Y3LuZn4P4O4 (Pm)

This crystal was modelled from LuZnPO (R-3m; itself a constructed crystal) by replacing 75% of the Lu by Y in an ordered pattern.

Method
The geometry is from r2SCAN (VASP, 520 eV cutoff) under symmetry constraints. Single-point runs followed with the hybrid HSE06 (VASP). Values from PBEsol (VASP) follow a separate relaxation.

Computing times, on virtual CPUs of a shared Intel Xeon server
Method | k-points | One run
r2SCAN (VASP) | 6×4×3 | 4.3 min on 16 CPUs
PBEsol (VASP) | 6×4×3 | 3.1 min on 6 CPUs
HSE06 (VASP) | 4×2×2 | 20 min on 16 CPUs
One run is the wall time to compute the 16-atom cell from scratch, at fixed geometry with those k-points, plus any analysis of its bands, orbitals and charges, which differs between methods.

The formation energy's elemental references include orthorhombic P.

Properties
Property | Method and value
Band gap (eV) | r2SCAN gives 1.51, HSE06 gives 1.96, PBEsol gives 1.10
Formation energy (eV/atom) | r2SCAN gives −2.098, PBEsol gives −1.924
Volume per atom (Å³) | r2SCAN gives 16.26, PBEsol gives 15.89
Harmonic-mean electron mass (m_e) | r2SCAN gives 0.420, PBEsol gives 0.398

In r2SCAN the gap is indirect; the valence edge is mainly P p.

Stability
At 0 K, the machine-learned potential MACE-MPA-0+D3(BJ) finds no imaginary vibration in a supercell of 64 atoms.

Structure
Monoclinic, Pm (No. 6), with a = 6.690 Å, b = 3.864 Å, c = 10.309 Å, β = 102.5°
O 1a (0.807, 0, 0.4177), 1b (0.305, 1/2, 0.4180), 1a (0.200, 0, 0.5855), 1b (0.690, 1/2, 0.5848)
P 1b (0.113, 1/2, 0.8354), 1a (0.610, 0, 0.8348), 1b (0.888, 1/2, 0.1629), 1a (0.389, 0, 0.1639)
Zn 1a (0.697, 0, 0.0871), 1b (0.197, 1/2, 0.0887), 1a (0.304, 0, 0.9112), 1b (0.803, 1/2, 0.9091)
Y 1a (0.879, 0, 0.6408), 1a (0.121, 0, 0.3614), 1b (0.620, 1/2, 0.3612)
Lu 1b (0.379, 1/2, 0.6375)